Relaxed surfaces of PbAs2O6 (P63/mcm)

Miller indices refer to the conventional cell with roughly a = 4.9 Å, c = 11.1 Å. A slab's termination, or an adsorbate's site, needn't be the most stable one. Unless it was free, the lattice is the bulk crystal's, which may come from another functional.

A (0001) slab (8 As, 24 O and 4 Pb atoms), relaxed in r2SCAN:
36
Lattice="4.886 0 0 0 8.4628 0 0 0 25.482" pbc="T T F"
Pb 0 0 7.634
O 3.038 0 8.922
O 3.382 2.579 8.934
O 3.382 5.884 8.934
O 0.926 1.57 8.954
O 0.581 4.231 8.965
O 0.926 6.893 8.954
As 2.468 1.447 9.998
As 4.86 2.858 9.955
As 4.86 5.604 9.955
As 2.468 7.016 9.998
O 1.898 0 10.98
O 3.957 1.63 11.034
O 1.491 2.607 10.993
O 4.296 4.231 11.039
O 1.491 5.856 10.993
O 3.957 6.833 11.034
Pb 2.435 4.231 12.729
Pb 4.878 0 12.753
O 1.853 0 14.443
O 1.514 2.601 14.447
O 1.514 5.862 14.447
O 3.934 1.625 14.489
O 4.341 4.231 14.502
O 3.934 6.838 14.489
As 2.417 1.373 15.527
As 0.024 2.785 15.484
As 0.024 5.678 15.484
As 2.417 7.09 15.527
O 3.024 0 16.517
O 0.939 1.653 16.548
O 3.369 2.662 16.528
O 3.369 5.801 16.528
O 0.939 6.81 16.548
O 0.595 4.231 16.56
Pb 2.443 4.231 17.848

A (0001) slab with H added as an adsorbate (16 As, 1 H, 48 O and 8 Pb atoms, net moment 0.5 μB), relaxed in r2SCAN with the first 50 atoms held:
73
Lattice="4.886 8.4628 0 -4.886 8.4628 0 0 0 25.482" pbc="T T F"
Pb 0 0 6.384
Pb 0 8.463 6.384
O 0.581 4.231 7.715
O -1.504 5.884 7.684
O 3.382 5.884 7.684
O -3.96 6.893 7.704
O 0.926 6.893 7.704
O -1.848 8.463 7.672
O 3.038 8.463 7.672
O -3.96 10.033 7.704
O 0.926 10.033 7.704
O -1.504 11.042 7.684
O 3.382 11.042 7.684
O 0.581 12.694 7.715
As -0.026 2.858 8.705
As -0.026 5.604 8.705
As -2.419 7.016 8.748
As 2.468 7.016 8.748
As -2.419 9.91 8.748
As 2.468 9.91 8.748
As -0.026 11.321 8.705
As -0.026 14.067 8.705
O 1.491 2.607 9.743
O 1.491 5.856 9.743
O -2.988 8.463 9.73
O 1.898 8.463 9.73
O 1.491 11.069 9.743
O 1.491 14.319 9.743
O -0.929 1.63 9.784
O -0.59 4.231 9.789
O -0.929 6.833 9.784
O -0.929 10.093 9.784
O -0.59 12.694 9.789
O -0.929 15.295 9.784
Pb 2.435 4.231 11.479
Pb -0.008 8.463 11.503
Pb 4.878 8.463 11.503
Pb 2.435 12.694 11.479
O -3.372 5.862 13.197
O 1.514 5.862 13.197
O -0.952 6.838 13.239
O 3.934 6.838 13.239
O -3.033 8.463 13.193
O 1.853 8.463 13.193
O -0.952 10.088 13.239
O 3.934 10.088 13.239
O -3.372 11.064 13.197
O 1.514 11.064 13.197
O -0.545 4.231 13.252
O -0.545 12.694 13.252
As 0.037 2.814 14.243
As 2.404 7.013 14.217
As 2.404 9.912 14.218
As 0.038 14.112 14.243
As 0.005 5.678 14.259
As -2.472 7.093 14.276
As -2.473 9.832 14.276
As 0.004 11.247 14.259
O 0.893 1.607 15.279
O -1.527 2.674 15.274
O 0.629 4.242 15.302
O -1.533 5.81 15.297
O 0.958 6.857 15.283
O -1.873 8.463 15.275
O 3.1 8.466 15.321
O 0.957 10.069 15.283
O -1.534 11.115 15.297
O 0.629 12.683 15.302
O -1.527 14.253 15.275
O 0.895 15.317 15.28
H 4.081 8.47 15.383
Pb -2.386 4.234 16.714
Pb -2.385 12.693 16.715

A (0001) slab with H added as an adsorbate (16 As, 1 H, 48 O and 8 Pb atoms, net moment 0.5 μB), relaxed in r2SCAN with the first 50 atoms held:
73
Lattice="4.886 8.4628 0 -4.886 8.4628 0 0 0 25.482" pbc="T T F"
Pb 0 0 6.384
Pb 0 8.463 6.384
O 0.581 4.231 7.715
O -1.504 5.884 7.684
O 3.382 5.884 7.684
O -3.96 6.893 7.704
O 0.926 6.893 7.704
O -1.848 8.463 7.672
O 3.038 8.463 7.672
O -3.96 10.033 7.704
O 0.926 10.033 7.704
O -1.504 11.042 7.684
O 3.382 11.042 7.684
O 0.581 12.694 7.715
As -0.026 2.858 8.705
As -0.026 5.604 8.705
As -2.419 7.016 8.748
As 2.468 7.016 8.748
As -2.419 9.91 8.748
As 2.468 9.91 8.748
As -0.026 11.321 8.705
As -0.026 14.067 8.705
O 1.491 2.607 9.743
O 1.491 5.856 9.743
O -2.988 8.463 9.73
O 1.898 8.463 9.73
O 1.491 11.069 9.743
O 1.491 14.319 9.743
O -0.929 1.63 9.784
O -0.59 4.231 9.789
O -0.929 6.833 9.784
O -0.929 10.093 9.784
O -0.59 12.694 9.789
O -0.929 15.295 9.784
Pb 2.435 4.231 11.479
Pb -0.008 8.463 11.503
Pb 4.878 8.463 11.503
Pb 2.435 12.694 11.479
O -3.372 5.862 13.197
O 1.514 5.862 13.197
O -0.952 6.838 13.239
O 3.934 6.838 13.239
O -3.033 8.463 13.193
O 1.853 8.463 13.193
O -0.952 10.088 13.239
O 3.934 10.088 13.239
O -3.372 11.064 13.197
O 1.514 11.064 13.197
O -0.545 4.231 13.252
O -0.545 12.694 13.252
As -2.482 7.008 14.207
As -2.481 9.918 14.207
As 0.001 2.789 14.256
As 0.042 5.655 14.253
As 2.412 7.093 14.278
As 2.412 9.833 14.278
As 0.042 11.271 14.253
As 0.001 14.137 14.256
O -1.521 2.651 15.297
O 0.628 4.212 15.302
O -1.529 5.79 15.278
O 0.928 6.819 15.3
O -3.928 6.856 15.283
O -1.813 8.463 15.329
O 3.02 8.463 15.272
O -3.928 10.07 15.283
O 0.928 10.107 15.3
O -1.529 11.135 15.278
O 0.628 12.714 15.302
O -1.521 14.275 15.297
H -2.356 8.463 16.135
Pb -2.392 4.205 16.705
Pb -2.391 12.72 16.705

A (0001) slab with H added as an adsorbate (16 As, 1 H, 48 O and 8 Pb atoms, net moment 0.5 μB), relaxed in r2SCAN with the first 50 atoms held:
73
Lattice="4.886 8.4628 0 -4.886 8.4628 0 0 0 25.482" pbc="T T F"
Pb 0 0 6.384
Pb 0 8.463 6.384
O 0.581 4.231 7.715
O -1.504 5.884 7.684
O 3.382 5.884 7.684
O -3.96 6.893 7.704
O 0.926 6.893 7.704
O -1.848 8.463 7.672
O 3.038 8.463 7.672
O -3.96 10.033 7.704
O 0.926 10.033 7.704
O -1.504 11.042 7.684
O 3.382 11.042 7.684
O 0.581 12.694 7.715
As -0.026 2.858 8.705
As -0.026 5.604 8.705
As -2.419 7.016 8.748
As 2.468 7.016 8.748
As -2.419 9.91 8.748
As 2.468 9.91 8.748
As -0.026 11.321 8.705
As -0.026 14.067 8.705
O 1.491 2.607 9.743
O 1.491 5.856 9.743
O -2.988 8.463 9.73
O 1.898 8.463 9.73
O 1.491 11.069 9.743
O 1.491 14.319 9.743
O -0.929 1.63 9.784
O -0.59 4.231 9.789
O -0.929 6.833 9.784
O -0.929 10.093 9.784
O -0.59 12.694 9.789
O -0.929 15.295 9.784
Pb 2.435 4.231 11.479
Pb -0.008 8.463 11.503
Pb 4.878 8.463 11.503
Pb 2.435 12.694 11.479
O -3.372 5.862 13.197
O 1.514 5.862 13.197
O -0.952 6.838 13.239
O 3.934 6.838 13.239
O -3.033 8.463 13.193
O 1.853 8.463 13.193
O -0.952 10.088 13.239
O 3.934 10.088 13.239
O -3.372 11.064 13.197
O 1.514 11.064 13.197
O -0.545 4.231 13.252
O -0.545 12.694 13.252
As -0.02 2.836 14.197
As -2.4 9.819 14.226
As 0.022 14.141 14.239
As 0.04 5.68 14.256
As -2.456 7.068 14.274
As 2.425 7.084 14.275
As 2.396 9.842 14.273
As 0.029 11.272 14.254
O 0.86 1.541 15.337
O -1.533 2.668 15.276
O 0.637 4.177 15.296
O -1.519 5.79 15.289
O 0.949 6.821 15.308
O -3.962 6.863 15.282
O -1.861 8.46 15.265
O 3.062 8.479 15.257
O 0.92 10.104 15.299
O -1.572 11.118 15.28
O 0.616 12.707 15.306
O -1.514 14.272 15.285
H 0.359 0.698 15.426
Pb -2.417 4.231 16.689
Pb -2.347 12.737 16.732

A (0001) slab (16 As, 48 O and 8 Pb atoms), relaxed in HSE06+D4 with the first 50 atoms held:
72
Lattice="4.886 8.4628 0 -4.886 8.4628 0 0 0 25.482" pbc="T T F"
Pb 0 0 6.384
Pb 0 8.463 6.384
O 0.581 4.231 7.715
O -1.504 5.884 7.684
O 3.382 5.884 7.684
O -3.96 6.893 7.704
O 0.926 6.893 7.704
O -1.848 8.463 7.672
O 3.038 8.463 7.672
O -3.96 10.033 7.704
O 0.926 10.033 7.704
O -1.504 11.042 7.684
O 3.382 11.042 7.684
O 0.581 12.694 7.715
As -0.026 2.858 8.705
As -0.026 5.604 8.705
As -2.419 7.016 8.748
As 2.468 7.016 8.748
As -2.419 9.91 8.748
As 2.468 9.91 8.748
As -0.026 11.321 8.705
As -0.026 14.067 8.705
O 1.491 2.607 9.743
O 1.491 5.856 9.743
O -2.988 8.463 9.73
O 1.898 8.463 9.73
O 1.491 11.069 9.743
O 1.491 14.319 9.743
O -0.929 1.63 9.784
O -0.59 4.231 9.789
O -0.929 6.833 9.784
O -0.929 10.093 9.784
O -0.59 12.694 9.789
O -0.929 15.295 9.784
Pb 2.435 4.231 11.479
Pb -0.008 8.463 11.503
Pb 4.878 8.463 11.503
Pb 2.435 12.694 11.479
O -3.372 5.862 13.197
O 1.514 5.862 13.197
O -0.952 6.838 13.239
O 3.934 6.838 13.239
O -3.033 8.463 13.193
O 1.853 8.463 13.193
O -0.952 10.088 13.239
O 3.934 10.088 13.239
O -3.372 11.064 13.197
O 1.514 11.064 13.197
O -0.545 4.231 13.252
O -0.545 12.694 13.252
As 0.025 2.785 14.22
As 0.025 5.677 14.22
As 0.025 11.248 14.22
As 0.025 14.14 14.22
As -2.469 7.089 14.263
As 2.417 7.089 14.263
As -2.469 9.837 14.263
As 2.417 9.837 14.263
O -1.871 8.463 15.244
O 3.015 8.463 15.244
O 0.944 1.661 15.275
O -1.515 2.661 15.252
O 0.594 4.231 15.281
O -1.515 5.802 15.252
O 0.944 6.801 15.275
O 0.944 10.124 15.275
O -1.515 11.123 15.252
O 0.594 12.694 15.281
O -1.515 14.265 15.252
O 0.944 15.264 15.275
Pb 2.442 4.231 16.556
Pb 2.442 12.694 16.556

A (0001) slab with H added as an adsorbate (16 As, 1 H, 48 O and 8 Pb atoms, net moment 1 μB), relaxed in HSE06+D4 with the first 50 atoms held:
73
Lattice="4.886 8.4628 0 -4.886 8.4628 0 0 0 25.482" pbc="T T F"
Pb 0 0 6.384
Pb 0 8.463 6.384
O 0.581 4.231 7.715
O -1.504 5.884 7.684
O 3.382 5.884 7.684
O -3.96 6.893 7.704
O 0.926 6.893 7.704
O -1.848 8.463 7.672
O 3.038 8.463 7.672
O -3.96 10.033 7.704
O 0.926 10.033 7.704
O -1.504 11.042 7.684
O 3.382 11.042 7.684
O 0.581 12.694 7.715
As -0.026 2.858 8.705
As -0.026 5.604 8.705
As -2.419 7.016 8.748
As 2.468 7.016 8.748
As -2.419 9.91 8.748
As 2.468 9.91 8.748
As -0.026 11.321 8.705
As -0.026 14.067 8.705
O 1.491 2.607 9.743
O 1.491 5.856 9.743
O -2.988 8.463 9.73
O 1.898 8.463 9.73
O 1.491 11.069 9.743
O 1.491 14.319 9.743
O -0.929 1.63 9.784
O -0.59 4.231 9.789
O -0.929 6.833 9.784
O -0.929 10.093 9.784
O -0.59 12.694 9.789
O -0.929 15.295 9.784
Pb 2.435 4.231 11.479
Pb -0.008 8.463 11.503
Pb 4.878 8.463 11.503
Pb 2.435 12.694 11.479
O -3.372 5.862 13.197
O 1.514 5.862 13.197
O -0.952 6.838 13.239
O 3.934 6.838 13.239
O -3.033 8.463 13.193
O 1.853 8.463 13.193
O -0.952 10.088 13.239
O 3.934 10.088 13.239
O -3.372 11.064 13.197
O 1.514 11.064 13.197
O -0.545 4.231 13.252
O -0.545 12.694 13.252
As 2.406 6.995 14.217
As 2.413 9.907 14.193
As 0.003 11.241 14.241
As 0.035 14.118 14.225
As 0.047 2.842 14.259
As 0.012 5.656 14.271
As -2.463 7.098 14.257
As -2.475 9.849 14.275
O 0.897 1.61 15.249
O 0.961 6.863 15.249
O -1.88 8.471 15.248
O 0.973 10.077 15.25
O 0.659 12.68 15.234
O 0.578 4.25 15.285
O -1.537 5.829 15.272
O 3.089 8.457 15.278
O -1.501 11.118 15.274
O 3.354 11.112 15.251
O -1.499 14.258 15.253
O 0.911 15.305 15.252
H 4.063 8.463 15.376
Pb -2.441 4.232 16.634
Pb -1.947 12.683 16.971
